Relaxed structures: Fdd2 Ag2O3(010) on P-3m1 ZrSe2(0001)

3 cells of Ag2O3(010) on 5 of ZrSe2(0001), with [001] along [11-20]; the film is strained by +4.8% and +4.6% in the plane and −3.5% along its normal. The learned potential PET-MAD placed the film on the substrate, for up to three pairs of terminations. DFT then relaxed up to 6 Å on each side of the interface, with the rest of the substrate held and the rest of the film rigid, and the same atoms of each slab alone.

The interface (42 Ag, 63 O, 40 Se and 20 Zr atoms), relaxed in r2SCAN+rVV10:
165
Lattice="3.7959 0 0 -1.898 16.4367 0 0 0 57.6" pbc="T T F"
Se 1.899 1.095 6.633
Se 0.001 4.383 6.633
Se 1.899 7.67 6.633
Se 0.001 10.957 6.633
Se 1.899 14.245 6.633
Zr 1.893 3.279 8.195
Zr -0.005 6.566 8.195
Zr 1.893 9.853 8.195
Zr -0.005 13.141 8.195
Zr 1.893 16.428 8.195
Se -0.001 2.193 9.753
Se 1.897 5.48 9.753
Se -0.001 8.768 9.753
Se 1.897 12.055 9.753
Se -0.002 15.342 9.753
Se 1.898 1.096 12.771
Se 0 4.383 12.771
Se 1.898 7.67 12.771
Se 0 10.958 12.771
Se 1.898 14.245 12.771
Zr 0 0 14.339
Zr 1.898 3.287 14.339
Zr 0 6.575 14.339
Zr 1.898 9.862 14.339
Zr 0 13.149 14.339
Se 0 2.192 15.906
Se 1.898 5.479 15.906
Se 0 8.766 15.906
Se 1.898 12.054 15.906
Se 0 15.341 15.906
Se 1.898 1.096 18.964
Se 0 4.383 18.964
Se 1.898 7.67 18.964
Se 0 10.958 18.964
Se 1.898 14.245 18.964
Zr 0 0 20.531
Zr 1.898 3.287 20.531
Zr 0 6.575 20.531
Zr 1.898 9.862 20.531
Zr 0 13.149 20.531
Se 0 2.192 22.099
Se 1.898 5.479 22.099
Se 0 8.766 22.099
Se 1.898 12.054 22.099
Se 0 15.341 22.099
Se 0.022 10.915 24.957
Se 1.931 14.19 24.971
Se 1.889 1.246 25.315
Se 1.814 7.555 25.308
Se -0.066 4.066 26.428
Zr 1.943 10.006 26.533
Zr 0.038 13.198 26.534
Zr -1.885 16.398 26.528
Zr -0.079 6.599 26.935
Se -0.005 15.173 28.106
Se 0.014 9.038 28.236
Se 1.955 12.073 28.171
Zr 1.859 3.368 28.315
Se 1.819 6.2 28.723
Se -0.07 1.486 28.81
O -0.05 9.49 29.991
O 2.109 3.759 30.191
O -1.49 15.01 30.347
Ag 2.405 11.045 30.581
Ag 0.833 5.33 30.828
Ag 0.965 16.354 30.84
O -0.468 6.806 31.174
O 1.484 1.272 31.317
O 1.263 12.537 31.285
Ag 0.628 8.339 31.797
Ag 2.604 2.744 31.933
Ag -1.141 13.819 31.869
O 2.007 9.838 32.237
O 0.185 4.224 32.408
O 0.331 15.188 32.418
O 3.073 1.497 33.437
O 1.099 7.015 33.368
O -0.782 12.482 33.39
Ag 1.596 11.04 33.818
Ag 1.658 0.037 33.876
Ag -0.286 5.537 33.87
O 0.401 9.564 34.376
O -1.475 15.046 34.432
O 2.302 4.081 34.453
Ag -0.282 2.634 35.03
Ag 1.605 8.12 34.986
Ag -0.293 13.578 35.01
O 1.129 1.171 35.455
O 3.026 6.649 35.455
O 1.129 12.128 35.455
O 0.18 3.909 36.52
O 2.078 9.388 36.52
O 0.18 14.867 36.52
Ag 2.564 5.372 36.957
Ag 0.666 10.851 36.957
Ag -1.232 16.33 36.957
O 3.256 1.351 37.543
O 1.358 6.83 37.543
O -0.54 12.308 37.543
Ag 0.665 2.81 38.128
Ag 2.563 8.289 38.128
Ag 0.665 13.768 38.128
O 2.071 4.278 38.568
O 0.173 9.757 38.568
O -1.725 15.236 38.568
O 1.123 1.538 39.635
O -0.775 7.016 39.635
O 1.123 12.495 39.635
Ag 3.508 0.073 40.074
Ag 1.61 5.552 40.074
Ag -0.287 11.031 40.074
O 0.41 4.093 40.663
O 2.308 9.572 40.663
O 0.41 15.051 40.663
Ag 1.614 2.634 41.245
Ag -0.284 8.113 41.245
Ag 1.614 13.591 41.245
O 3.026 1.171 41.681
O 1.129 6.649 41.681
O -0.77 12.128 41.681
O 2.078 3.909 42.747
O 0.18 9.388 42.747
O 2.078 14.867 42.747
Ag 0.666 5.372 43.184
Ag -1.232 10.851 43.184
Ag 0.666 16.33 43.184
O 1.358 1.351 43.77
O -0.54 6.83 43.77
O 1.358 12.308 43.77
Ag 2.563 2.81 44.355
Ag 0.665 8.289 44.355
Ag -1.233 13.768 44.355
O 0.173 4.278 44.795
O 2.071 9.757 44.795
O 0.173 15.236 44.795
O 3.021 1.538 45.861
O 1.123 7.016 45.861
O -0.775 12.495 45.861
Ag 1.588 0.087 46.299
Ag -0.31 5.566 46.299
Ag 1.588 11.045 46.299
O 2.293 4.104 46.891
O 0.395 9.583 46.891
O -1.503 15.062 46.891
Ag -0.289 2.645 47.471
Ag 1.609 8.124 47.471
Ag -0.289 13.603 47.471
O 1.127 1.192 47.926
O 3.024 6.67 47.926
O 1.127 12.149 47.926
O 0.242 3.941 48.922
O 2.14 9.42 48.922
O 0.242 14.899 48.922
Ag 2.609 5.358 49.458
Ag 0.711 10.836 49.458
Ag -1.187 16.315 49.458
O 3.385 1.369 50.211
O 1.487 6.848 50.211
O -0.411 12.327 50.211
Ag 0.953 2.781 50.463
Ag -0.945 8.26 50.463
Ag 0.953 13.739 50.463
O 2.232 4.161 50.964
O 0.334 9.64 50.964
O -1.564 15.119 50.964

The strained slab of Fdd2 Ag2O3(010) alone (42 Ag and 63 O atoms), relaxed in r2SCAN+rVV10:
105
Lattice="3.7959 0 0 -1.898 16.4367 0 0 0 34.56" pbc="T T F"
O 2.267 4.025 6.983
O 0.368 9.503 6.983
O -1.529 14.983 6.983
Ag 0.961 5.371 7.495
Ag -0.938 10.85 7.494
Ag 0.961 16.329 7.494
O 1.531 1.328 7.723
O -0.367 6.807 7.723
O 1.531 12.286 7.723
Ag 2.665 2.802 8.459
Ag 0.766 8.281 8.459
Ag -1.131 13.76 8.459
O 0.28 4.201 9.044
O 2.177 9.68 9.044
O 0.28 15.159 9.044
O 3.063 1.492 10
O 1.165 6.971 10
O -0.733 12.45 10
Ag 1.671 0.034 10.493
Ag -0.227 5.513 10.493
Ag 1.67 10.992 10.493
O 2.348 4.071 11.062
O 0.449 9.549 11.062
O -1.448 15.028 11.062
Ag -0.25 2.608 11.62
Ag 1.648 8.086 11.62
Ag -0.25 13.565 11.62
O 1.162 1.151 12.077
O -0.736 6.63 12.077
O 1.162 12.108 12.077
O 0.213 3.889 13.143
O 2.111 9.368 13.143
O 0.213 14.847 13.143
Ag 2.598 5.352 13.579
Ag 0.7 10.831 13.579
Ag -1.198 16.31 13.579
O 3.289 1.331 14.165
O 1.391 6.81 14.165
O -0.507 12.289 14.165
Ag 0.698 2.79 14.75
Ag 2.596 8.269 14.75
Ag 0.698 13.748 14.75
O 2.104 4.258 15.191
O 0.206 9.737 15.191
O -1.692 15.216 15.191
O 1.157 1.518 16.257
O -0.741 6.997 16.257
O 1.157 12.476 16.257
Ag 3.542 0.053 16.697
Ag 1.644 5.532 16.697
Ag -0.254 11.011 16.697
O 0.444 4.073 17.285
O 2.342 9.552 17.285
O 0.444 15.031 17.285
Ag 1.647 2.614 17.867
Ag -0.251 8.093 17.867
Ag 1.647 13.572 17.867
O 3.06 1.151 18.303
O 1.162 6.63 18.303
O -0.736 12.108 18.303
O 2.111 3.889 19.369
O 0.213 9.368 19.369
O -1.684 14.847 19.369
Ag 0.7 5.352 19.806
Ag -1.198 10.831 19.806
Ag 0.7 16.31 19.806
O 1.391 1.331 20.392
O -0.507 6.81 20.392
O 1.391 12.289 20.392
Ag 2.596 2.79 20.977
Ag 0.698 8.269 20.977
Ag -1.2 13.748 20.977
O 0.206 4.258 21.417
O 2.104 9.737 21.417
O 0.206 15.216 21.417
O 3.055 1.518 22.484
O 1.157 6.997 22.484
O -0.741 12.476 22.484
Ag 1.621 0.067 22.921
Ag -0.277 5.546 22.921
Ag 1.621 11.025 22.921
O 2.326 4.084 23.513
O 0.428 9.563 23.513
O -1.47 15.042 23.513
Ag -0.256 2.626 24.093
Ag 1.642 8.104 24.093
Ag -0.256 13.583 24.093
O 1.16 1.172 24.548
O -0.738 6.651 24.548
O 1.16 12.13 24.548
O 0.275 3.921 25.544
O 2.173 9.4 25.544
O 0.275 14.879 25.544
Ag 2.642 5.338 26.081
Ag 0.744 10.817 26.081
Ag -1.154 16.296 26.081
O 3.419 1.349 26.833
O 1.521 6.828 26.833
O -0.377 12.307 26.833
Ag 0.986 2.761 27.085
Ag -0.912 8.24 27.085
Ag 0.986 13.719 27.085
O 2.265 4.141 27.586
O 0.367 9.62 27.586
O -1.531 15.099 27.586
